Relaxed structures: amorphous Sn50Ge25W20Si5 oxide

A learned potential made each cell by melting and quenching, and DFT then relaxed it at 0 K.

A cell of the glass, with its volume free (Ge8O70Si2Sn16W6), relaxed in r2SCAN+rVV10:
102
Lattice="11.1574 0 0 0 11.1574 0 0 0 11.1574" pbc="T T T"
Sn 9.752 3.08 -0.001
O 6.501 1.13 0.23
O 5.898 3.817 0.302
Sn 4.532 0.26 0.445
O 10.608 7.193 0.422
O 5.723 9.609 0.369
O 8.887 9.613 0.605
O 9.237 1.303 0.812
Sn 7.066 5.511 0.776
O 3.361 4.923 0.912
Sn 2.505 6.772 0.853
O 7.323 7.625 0.856
O 10.987 4.169 1.063
O 3.808 2.206 1.165
Ge 1.414 10.237 1.445
Ge 10.725 5.839 1.478
W 4.487 3.741 1.644
O 8.269 3.493 1.712
O 1.598 8.526 1.724
O 3.015 10.858 1.674
Sn 7.449 1.554 1.97
O 9.001 5.761 2.093
Sn 7.486 9.361 2.068
O 5.302 0.168 2.341
O 5.784 5.541 2.271
O 1.088 6.166 2.339
O 3.5 7.049 2.695
O 1.239 2.759 2.786
O 6.033 2.752 2.832
O 0.565 11.08 2.796
O 7.961 11.09 2.919
O 5.917 8.803 3.165
Ge 8.794 4.448 3.348
O 4.091 3.96 3.445
O 8.61 8.2 3.369
Sn 5.275 7.052 3.558
Ge 4.131 10.834 3.583
Sn 1.941 7.893 3.692
W 1.248 1.361 3.752
O 0.047 8.443 3.983
O 2.995 1.054 4.092
O 9.664 3.121 4.075
O 3.101 9.481 4.132
Ge 5.752 3.878 4.275
O 7.337 4.695 4.262
O 9.793 5.815 4.417
W 9.707 7.59 4.648
O 5.184 5.648 4.965
O 5.214 11.012 4.976
O 0.318 1.664 5.259
O 2.388 6.888 5.401
O 5.664 2.957 5.741
O 5.003 7.929 5.72
Sn 9.938 2.864 6.039
O 8.726 8.03 6.087
O 8.465 1.53 6.341
O 11.067 7.498 6.277
Sn 5.14 9.791 6.456
W 4.622 6.284 6.739
O 8.932 4.417 6.814
O 3.957 4.561 6.89
Ge 1.515 7.031 6.946
O 7.028 9.976 6.971
Si 4.845 3.156 7.129
O 9.626 10.385 7.075
O 3.874 1.898 7.344
W 8.09 0.227 7.534
O 3.539 10.345 7.531
O 1.06 5.475 7.627
O 10.926 2.592 7.699
O 6.029 6.224 7.691
Sn 10.104 8.565 7.682
O 3.291 7.096 7.79
O 1.231 8.465 8.092
O 6.537 0.979 8.27
O 5.786 3.595 8.369
O 1.664 0.864 8.522
Ge 3.417 0.732 8.618
Sn 8.869 4.993 8.657
O 9.511 6.923 8.663
O 5.021 8.72 8.774
Si 0.754 2.139 8.872
Sn 2.949 8.87 9.065
O 8.761 0.467 9.217
O 1.776 3.352 9.331
Ge 1.062 4.951 9.299
O 7.38 8.409 9.524
O 10.083 9.262 9.554
O 10.533 4.494 9.662
Sn 6.354 2.358 9.777
O 8.22 3.255 9.784
O 4.438 1.524 9.918
O 3.296 10.601 10.035
O 10.967 1.745 10.169
O 1.658 6.219 10.288
W 5.802 8.179 10.347
O 8.329 5.767 10.47
Sn 9.04 7.828 10.595
O 5.604 6.424 10.674
Sn 9.946 11.004 10.702
O 3.564 8.017 10.803
O 0.657 10.528 11.117

A cell of the glass, with its volume free (Ge8O71SiSn16W7), relaxed in r2SCAN+rVV10:
103
Lattice="11.2618 0 0 0 11.2618 0 0 0 11.2618" pbc="T T T"
Sn 8.093 8.007 0.024
O 6.413 9.207 0.023
Sn 10.746 10.338 0.059
O 8.415 11.129 0.128
O 0.74 3.724 0.188
Ge 5.067 7.995 0.191
Sn 2.477 2.922 0.394
O 6.645 6.776 0.603
Sn 10.208 3.266 0.845
O 1.607 6.947 0.882
O 10.619 1.272 1.111
O 3.271 10.559 1.098
W 7.132 4.862 1.191
O 5.71 0.421 1.42
O 8.223 3.424 1.376
Sn 3.233 6.264 1.721
O 3.182 4.265 1.757
O 4.42 7.876 1.832
Sn 7.293 10.585 1.828
O 2.456 1.646 1.982
O 8.25 8.696 1.976
O 10.923 10.129 2.015
W 4.022 0.624 2.177
O 5.757 4.604 2.193
O 8.269 5.898 2.311
Ge 10.271 0.406 2.607
O 10.767 3.533 2.862
O 8.582 0.302 2.994
O 4.735 2.145 3.081
Sn 7.921 7.413 3.513
O 6.316 9.955 3.455
O 3.815 10.876 3.622
Sn 3.958 3.823 3.692
O 3.54 5.862 3.666
O 11.162 1.187 3.885
O 1.895 3.763 4.103
W 0.341 2.935 4.378
O 6.19 7.453 4.415
O 5.498 4.831 4.761
Ge 4.773 6.54 4.814
O 8.406 8.995 4.873
O 1.488 10.273 4.884
O 9.048 6.479 4.984
O 3.52 7.93 5.036
Ge 6.901 10.016 5.064
Sn 3.495 9.894 5.31
O 10.585 3.799 5.614
O 1.392 1.804 5.718
O 4.017 3.109 5.699
O 7.656 3.374 5.753
O 7.209 0.145 6.031
O 10.303 11.249 6.014
O 5.414 9.587 6.126
O 1.346 6.433 6.204
O 3.817 0.366 6.31
Sn 8.897 4.796 6.26
Sn 9.236 7.936 6.417
W 0.464 10.39 6.362
Ge 2.942 1.938 6.505
Sn 5.879 3.812 6.523
O 4.245 6.203 6.54
O 10.991 8.755 6.716
W 2.702 7.199 6.902
O 7.067 5.683 6.954
O 2.467 9.043 6.982
Sn 5.707 11.253 7.382
O 9.837 6.322 7.457
O 7.616 8.35 7.484
O 5.717 1.979 7.568
O 1.202 11.067 7.923
O 8.621 1.583 8.245
O 0.005 2.046 8.182
O 2.881 2.306 8.187
Ge 7.055 6.862 8.248
O 8.858 4.249 8.271
O 5.19 4.225 8.395
Ge 9.833 2.866 8.742
O 2.611 6.85 8.698
O 7.13 10.812 8.877
O 4.43 0.084 9.002
Si 0.474 0.777 9.032
O 11.148 4.362 9.057
O 5.581 6.849 9.17
Sn 4.595 2.304 9.271
W 10.14 5.767 9.4
O 10.385 0.021 9.606
O 8.299 6.761 9.559
O 0.144 6.98 9.663
W 7.964 0.844 9.799
Ge 4.96 5.233 9.88
O 6.551 1.821 10.185
O 1.512 0.94 10.268
O 3.71 3.936 10.288
O 9.365 2.451 10.408
Sn 1.953 7.721 10.382
O 3.769 8.812 10.39
Sn 3.091 10.838 10.427
O 1.28 9.615 10.487
O 6.384 4.547 10.766
O 9.798 8.698 10.782
O 3.874 1.537 11.071
O 9.61 5.198 11.079
O 4.133 6.366 11.062

A cell of the glass, with its volume free (Ge8O70Si2Sn16W6), relaxed in r2SCAN+rVV10:
102
Lattice="11.058 0 0 0 11.058 0 0 0 11.058" pbc="T T T"
Sn 10.532 6.777 0.055
Ge 0.97 10.087 0.079
O 0.969 5.51 0.426
O 2.754 9.743 0.445
O 10.778 0.039 0.648
O 2.668 1.213 0.579
Si 1.748 2.518 0.553
O 0.654 8.394 0.647
Ge 7.564 2.904 0.699
O 6.365 8.692 0.742
O 2.761 3.829 0.838
Sn 6.694 10.721 0.854
O 3.207 6.576 1.003
O 9.23 3.324 1.147
O 7.99 1.194 1.215
O 6.176 3.585 1.442
O 9.537 6.127 1.616
O 0.665 2.486 1.737
O 9.22 8.93 1.726
Sn 2.413 8.3 1.833
Sn 10.054 1.409 1.93
O 5.342 1.246 1.977
O 6.074 6.207 2.12
Sn 2.257 5.214 2.274
Sn 5.943 8.062 2.607
Sn 9.661 4.537 2.777
O 6.203 10.175 2.784
O 1.488 9.914 2.901
O 4.013 8.396 2.965
Sn 5.731 4.581 3.127
O 1.849 7.008 3.332
O 9.745 10.991 3.344
O 0.637 4.776 3.361
W 9.397 9.18 3.428
O 9.817 2.619 3.587
O 3.827 5.264 3.629
O 7.783 8.105 3.6
W 5.334 0.88 3.674
O 7.705 4.459 3.671
O 3.725 0.207 4.08
O 5.204 2.743 4.141
O 10.667 8.102 4.055
O 1.349 1.351 4.323
O 9.587 5.65 4.492
O 6.902 0.706 4.628
O 5.644 7.541 4.618
W 1.846 10.567 4.559
Sn 0.397 6.287 4.809
Sn 3.619 7.269 4.843
O 2.723 9.084 5.105
Sn 10.825 2.04 5.278
Ge 7.925 5.229 5.327
O 8.547 9.491 5.342
Ge 7.175 8.204 5.37
O 6.051 4.764 5.452
O 0.297 10.361 5.539
O 2.063 6.457 5.909
O 0.255 3.813 5.965
O 7.869 6.819 6.107
Sn 7.85 0.073 6.248
O 9.252 1.391 6.183
W 5.108 3.306 6.235
O 4.98 1.332 6.262
O 3.5 3.828 6.337
O 2.359 0.164 6.543
O 6.31 9.382 6.467
O 8.591 4.203 6.576
O 10.852 6.237 6.848
O 4.144 7.48 6.848
Ge 10.226 4.598 7.11
Ge 3.811 0.614 7.363
O 1.317 8.655 7.457
O 0.397 1.503 7.615
Ge 5.095 8.679 7.644
Sn 0.624 10.519 7.61
O 5.737 3.378 7.875
W 1.623 6.92 7.999
O 7.495 0.298 8.142
O 6.726 5.636 8.1
O 4.233 10.137 8.204
O 9.841 10.156 8.313
O 2.035 5.108 8.441
O 10.232 3.956 8.731
O 3.508 1.531 8.791
Ge 10.811 2.323 9.039
O 5.923 8.138 9.031
O 0.338 6.926 9.241
Si 8.749 11.03 9.153
O 2.891 7.341 9.278
W 6.291 4.761 9.501
O 1.484 10.607 9.518
O 9.478 1.353 9.696
O 4.526 4.834 9.883
O 9.193 7.578 9.953
O 7.319 3.24 10.052
Sn 3.558 0.162 10.239
O 1.026 2.672 10.169
Sn 2.713 5.52 10.323
Sn 7.369 7.948 10.28
O 8.049 10.15 10.373
O 5.459 0.166 10.53
O 6.944 5.969 10.678

A cell of the glass, with its volume free (Ge8O68SiSn16W6), relaxed in r2SCAN+rVV10:
99
Lattice="11.3111 0 0 0 11.3111 0 0 0 11.3111" pbc="T T T"
O 8.118 9.099 0.083
O 9.33 0.244 0.428
O 1.947 7.397 0.372
W 7.817 10.71 0.762
Sn 10.254 1.99 0.935
O 4.366 6.082 1.046
O 7.18 5.103 1.1
O 0.532 0.708 1.154
O 9.634 3.958 1.312
Ge 2.795 6.599 1.645
O 10.332 6.654 1.611
Sn 0.058 4.846 1.771
O 0.185 9.31 1.776
O 0.805 3.03 2.242
Sn 5.58 5.119 2.274
W 0.96 10.729 2.337
O 1.938 5.198 2.368
O 2.724 10.363 2.508
O 7.294 10.573 2.47
O 9.187 1.81 2.635
O 3.983 3.737 2.899
O 2.644 7.665 3.001
O 2.419 1.424 3.167
W 9.544 6.959 3.189
O 8.594 8.468 3.171
Sn 8.735 3.636 3.29
O 6.642 3.674 3.305
W 2.241 3.227 3.446
O 8.22 5.784 3.446
O 5.235 1.048 3.644
O 10.485 4.853 3.714
O 5.331 6.492 3.697
O 5.102 9.542 3.753
O 0.126 11.009 3.963
O 10.97 7.47 4.215
Sn 7.044 9.427 4.21
Sn 3.695 11.271 4.17
Sn 3.878 8.105 4.394
Sn 5.273 2.795 4.53
O 0.378 2.42 4.726
O 1.76 4.47 4.898
O 3.278 2.543 5.049
O 2.886 9.69 5.194
O 9.142 3.075 5.279
Ge 0.347 0.79 5.353
O 6.953 7.894 5.443
O 4.82 4.447 5.63
Sn 6.007 6.149 5.635
O 7.446 10.775 5.568
Sn 10.991 4.048 5.749
O 1.989 0.604 5.888
O 6.678 2.113 5.884
O 7.534 4.942 5.9
Ge 11.215 7.478 5.964
O 4.175 7.085 6.055
O 4.622 0.059 6.195
O 1.643 7.551 6.234
O 10.653 5.91 6.411
O 10.277 8.86 6.375
Ge 6.332 0.418 6.509
O 10.435 0.422 6.554
Sn 2.964 3.869 6.558
Ge 7.895 3.409 6.654
Sn 2.814 10.664 7.213
O 0.967 3.465 7.348
Ge 10.633 10.213 7.48
O 9.503 3.954 7.551
O 4.016 2.698 7.711
O 2.932 5.487 7.715
O 6.022 6.108 7.73
W 2.803 7.322 7.686
O 3.658 8.931 7.798
O 0.99 10.042 7.871
O 8.859 7.039 8.084
O 6.673 0.317 8.206
O 7.188 3.169 8.248
Ge 9.404 5.447 8.497
O 9.355 10.105 8.681
O 3.088 0.311 8.904
O 1.494 7.531 8.873
O 11.11 5.453 8.998
Ge 3.496 1.97 9.214
Sn 0.545 3.585 9.436
W 5.7 6.466 9.391
O 4.021 6.996 9.414
Sn 8.768 8.418 9.534
Sn 6.624 1.774 9.563
O 6.77 7.848 9.756
O 2.272 2.931 9.999
O 8.576 5.242 10.084
O 6.001 4.875 10.232
O 4.853 2.113 10.286
O 10.579 2.414 10.327
Sn 0.538 6.794 10.47
O 10.365 7.977 10.528
O 6.656 0.205 11.011
O 7.609 2.824 10.977
Si 7.475 4.43 10.962
O 0.726 4.915 11.189

A cell of the glass, with its volume free (Ge8O68Si2Sn15W6), relaxed in r2SCAN+rVV10:
99
Lattice="11.1377 0 0 0 11.1377 0 0 0 11.1377" pbc="T T T"
O 0.609 4.062 0.22
O 5.705 1.531 0.303
O 8.934 2.402 0.321
O 3.216 2.839 0.278
O 10.884 7.539 0.282
O 4.278 5.239 0.531
Ge 10.932 5.698 0.485
Ge 10.325 1.522 0.839
O 6.998 6.823 0.759
Sn 5.194 3.424 0.933
Sn 10.085 9.287 0.945
Sn 6.203 8.557 1.073
O 9.396 5.179 1.177
O 9.708 11.13 1.395
O 5.229 10.431 1.495
O 0.863 5.826 1.935
Sn 7.738 5.643 2.106
O 10.943 2.22 2.324
O 6.635 4.048 2.357
O 7.38 9.568 2.518
O 4.378 2.941 2.655
O 9.886 8.283 2.675
O 5.017 8.335 2.756
O 1.833 8.625 2.813
Sn 0.48 7.248 3.161
O 4.916 5.729 3.376
W 5.507 10.351 3.366
O 0.789 11.056 3.392
Si 0.581 1.509 3.544
O 7.497 6.867 3.703
O 6.194 0.73 3.75
O 2.079 2.073 3.772
Ge 5.116 4.042 3.79
O 3.717 10.498 3.903
Ge 2.032 9.935 3.955
Sn 8.373 8.754 4.159
Sn 5.393 7.293 4.407
O 9.065 4.701 4.502
O 0.928 4.458 4.658
O 6.337 9.253 4.784
O 10.823 2.027 4.869
Ge 2.286 3.355 4.932
O 11.088 6.853 4.946
O 6.326 3.565 4.96
Ge 10.472 3.835 5.016
O 3.784 4.109 5.057
O 9.846 9.663 5.191
O 1.564 9.369 5.544
O 8.566 7.646 5.934
O 4.094 7.844 5.934
Sn 8.182 5.686 6.098
O 6.238 6.39 6.096
Sn 10.542 8.134 6.36
O 2.059 2.542 6.538
Si 6.321 3.17 6.519
O 6.762 1.557 6.595
O 3.361 11.134 6.607
O 10.309 3.616 6.772
O 9.416 1.088 7.047
O 7.449 4.147 7.143
Sn 2.867 9.237 7.078
Sn 0.214 1.959 7.273
O 9.816 6.004 7.316
O 4.922 3.145 7.358
Sn 5.456 7.533 7.542
O 0.989 7.73 7.523
Sn 3.746 1.61 7.554
O 7.328 10.132 7.622
W 7.895 0.752 7.831
O 0.516 0.233 8.048
O 4.47 9.017 8.27
Ge 10.368 4.775 8.479
O 9.802 8.626 8.488
O 7.148 7.783 8.636
O 0.366 3.351 8.822
O 4.693 6.159 8.797
O 2.068 9.441 8.948
O 5.039 0.682 8.952
O 2.452 1.79 9.099
O 7.533 2.047 9.059
W 8.209 9.173 9.178
O 8.957 4.436 9.435
O 8.703 10.979 9.403
Sn 0.631 7.989 9.52
O 2.681 4.659 9.586
O 11.084 5.938 9.688
Sn 1.488 0.005 9.791
W 1.887 3.287 10.317
Ge 8.016 3.269 10.258
W 3.881 6.422 10.395
O 2.213 7.067 10.415
O 6.318 9.854 10.445
W 5.051 0.076 10.645
O 0.248 9.785 10.627
O 6.555 4.033 10.74
O 0.622 1.485 10.901
O 8.511 8.781 10.934
O 3.286 10.98 10.894
O 4.658 7.887 11.025

A cell of the glass, with its volume free (Ge8O71SiSn16W7), relaxed in r2SCAN+rVV10:
103
Lattice="11.2125 0 0 0 11.2125 0 0 0 11.2125" pbc="T T T"
O 3.129 7.852 0.027
O 0.524 4.914 0.062
O 9.678 6.449 0.138
Sn 4.673 0.76 0.203
W 7.629 9.734 0.2
O 10.821 1.796 0.283
O 1.218 10.549 0.356
Ge 4.661 8.604 0.524
O 6.427 11.015 0.622
O 5.86 4.663 0.812
O 8.177 2.886 1.033
O 5.23 6.83 0.971
O 0.518 7.924 0.979
W 11.183 6.206 1.235
Ge 6.46 3.102 1.395
W 9.497 1.649 1.539
O 8.186 9.217 1.792
O 2.076 3.064 1.887
O 3.536 0.428 1.953
O 5.191 2.097 2.121
Sn 0.537 9.664 2.082
O 10.503 0.036 2.18
O 4.867 9.196 2.159
O 1.548 5.777 2.265
O 8.177 0.665 2.38
W 6.081 5.907 2.386
O 10.14 5.663 2.592
O 7.685 6.617 2.623
Ge 3.505 2.24 2.774
O 10.225 2.619 2.801
O 6.618 4.226 2.953
O 2.142 9.521 3.134
Ge 3.727 10.187 3.071
O 10.481 8.934 3.393
Sn 9.077 10.347 3.447
Ge 1.976 4.565 3.466
O 3.625 3.889 3.579
O 5.133 6.492 3.793
Sn 8.861 5.625 4.143
O 3.16 1.264 4.206
O 0.443 4.127 4.424
O 4.292 9.763 4.657
O 9.15 0.796 4.777
O 8.742 3.815 4.79
Sn 10.268 2.553 4.898
O 2.182 5.68 4.925
O 0.621 1.382 4.976
O 8.162 9.542 4.956
O 10.371 6.271 5.307
O 7.676 6.672 5.375
Si 2.138 1.56 5.455
O 6.231 0.194 5.606
Sn 5.646 6.688 5.753
O 2.385 3.093 5.957
W 0.677 5.527 5.998
Ge 5.341 9.976 6.015
O 5.444 4.805 6.268
O 3.886 7.425 6.295
Sn 7.967 0.779 6.371
O 6.307 8.505 6.417
Sn 8.383 8.42 6.519
O 2.524 0.532 6.599
O 0.971 7.188 6.718
O 9.517 2.171 6.866
Sn 3.82 3.974 6.908
O 0.003 4.266 7.106
O 6.734 2.12 7.262
O 10.221 9.001 7.313
O 4.528 10.041 7.546
O 2.562 5.348 7.633
O 8.173 10.467 7.674
Ge 3.341 6.954 7.87
O 8.312 7.032 7.957
Sn 3.791 0.547 8.082
Ge 0.315 8.047 8.148
O 4.258 2.528 8.161
Sn 10.207 2.911 8.592
O 2.175 8.078 8.617
O 4.792 6.842 8.835
O 10.682 0.802 8.924
W 6.438 2.411 9.03
O 10.749 6.772 9.024
O 6.087 4.171 9.085
Sn 9.655 10.248 9.051
O 9.292 4.623 9.224
O 2.261 11.049 9.155
O 5.428 0.738 9.349
O 8.184 2.241 9.398
O 0.901 2.894 9.5
O 0.255 9.326 9.459
W 8.932 6.382 9.575
O 8.696 8.676 10.051
Sn 1.006 0.958 10.277
Sn 5.297 5.636 10.314
O 7.272 6.19 10.269
Sn 2.204 9.316 10.274
O 3.488 4.839 10.432
O 6.235 8.637 10.84
O 8.867 11.032 10.807
O 2.884 1.798 10.86
O 4.034 10.139 10.867
O 5.897 2.356 11.01
Sn 2.103 3.698 11.086
